Relaxed structures: P21/c MoO2(10-1) on Cmc21 Si2N2O(100)

1 cell of MoO2(10-1) on 1 of Si2N2O(100), with [010] along [001]; the film is strained by −0.3% and −1.4% in the plane and +1.0% along its normal. The learned potential PET-MAD placed the film on the substrate, for up to three pairs of terminations. DFT then relaxed up to 6 Å on each side of the interface, with the rest of the substrate held and the rest of the film rigid, and the same atoms of each slab alone.

The interface (10 Mo, 20 N, 30 O and 20 Si atoms), relaxed in r2SCAN+rVV10:
80
Lattice="4.8488 0 0 0 5.4893 0 0 0 48" pbc="T T F"
O 0.34 1.614 6.635
Si 0.057 1.877 8.104
N 3.216 2.065 8.676
N 0.759 3.452 8.7
Si 2.4 3.494 8.662
N 3.203 4.841 9.194
N 0.746 0.736 9.292
Si 2.412 0.851 9.594
Si 0.031 4.72 9.603
O 2.706 1.145 11.167
O 0.224 4.321 11.168
Si 2.423 0.83 12.736
Si 4.848 4.659 12.736
N 0.749 0.682 13.099
N 3.174 4.807 13.099
N 3.174 2.062 13.676
N 0.749 3.427 13.676
Si 4.848 1.915 14.038
Si 2.423 3.575 14.038
O 0.255 1.574 15.606
O 2.679 3.915 15.606
Si 4.848 1.915 17.174
Si 2.423 3.575 17.174
N 3.174 2.062 17.536
N 0.749 3.427 17.536
N 0.749 0.682 18.113
N 3.174 4.807 18.113
Si 2.423 0.83 18.475
Si 4.848 4.659 18.475
O 2.679 1.171 20.043
O 0.255 4.319 20.043
Si 2.423 0.83 21.611
Si 4.848 4.659 21.611
N 0.749 0.682 21.973
N 3.174 4.807 21.973
N 3.174 2.062 22.55
N 0.749 3.427 22.55
Si 4.848 1.915 22.912
Si 2.423 3.575 22.912
O 0.287 1.603 24.464
O 2.658 3.864 24.501
Si 0.043 1.82 26.051
Si 2.465 3.464 26.069
N 3.22 1.944 26.397
N 0.813 3.289 26.534
N 0.82 0.516 26.816
N 3.233 4.674 27.02
Si 2.452 0.702 27.307
Si 0.053 4.583 27.377
O 2.466 0.962 28.907
O 0.332 4.632 29.023
O 4.837 2.068 29.139
Mo 1.031 0.804 30.179
Mo 0.827 3.167 30.414
O 1.984 4.691 31.135
O 4.455 0.53 31.535
O 1.993 1.945 31.463
O 4.369 3.224 31.734
Mo 3.34 4.789 32.632
Mo 3.394 1.714 32.771
O 2.401 3.285 33.689
O 2.293 0.447 33.836
O 4.715 4.621 34.016
O 4.829 1.803 34.17
Mo 0.986 3.347 35.064
Mo 0.915 0.304 35.215
O 1.934 1.848 36.14
O 2.018 4.535 36.281
O 4.467 3.203 36.49
O 4.363 0.396 36.639
Mo 3.33 1.934 37.504
Mo 3.384 4.391 37.618
O 2.351 0.448 38.626
O 2.286 3.122 38.738
O 4.636 1.778 39.046
O 4.694 4.5 39.171
Mo 1.006 0.468 39.922
Mo 0.96 3.042 40.032
O 1.435 4.536 41.139
O 1.056 1.709 41.379

The strained slab of P21/c MoO2(10-1) alone (10 Mo and 20 O atoms), relaxed in r2SCAN+rVV10:
30
Lattice="4.8488 0 0 0 5.4893 0 0 0 25.6" pbc="T T F"
O 0.623 1.966 6.684
O 0.589 4.632 6.7
Mo 0.953 0.559 7.947
Mo 0.908 3.289 8.058
O 2.179 1.912 8.729
O 2.183 4.677 8.677
O 4.536 0.562 9.273
O 4.41 3.282 9.36
Mo 3.35 4.82 10.338
Mo 3.38 1.763 10.417
O 2.326 3.305 11.273
O 2.213 0.52 11.423
O 4.646 4.655 11.717
O 4.752 1.845 11.825
Mo 0.954 3.392 12.725
Mo 0.883 0.349 12.876
O 1.902 1.893 13.801
O 1.985 4.579 13.942
O 4.435 3.248 14.151
O 4.33 0.441 14.3
Mo 3.298 1.979 15.165
Mo 3.352 4.436 15.279
O 2.319 0.493 16.287
O 2.254 3.167 16.399
O 4.604 1.822 16.707
O 4.662 4.544 16.832
Mo 0.974 0.513 17.583
Mo 0.927 3.087 17.693
O 1.402 4.581 18.8
O 1.024 1.754 19.04
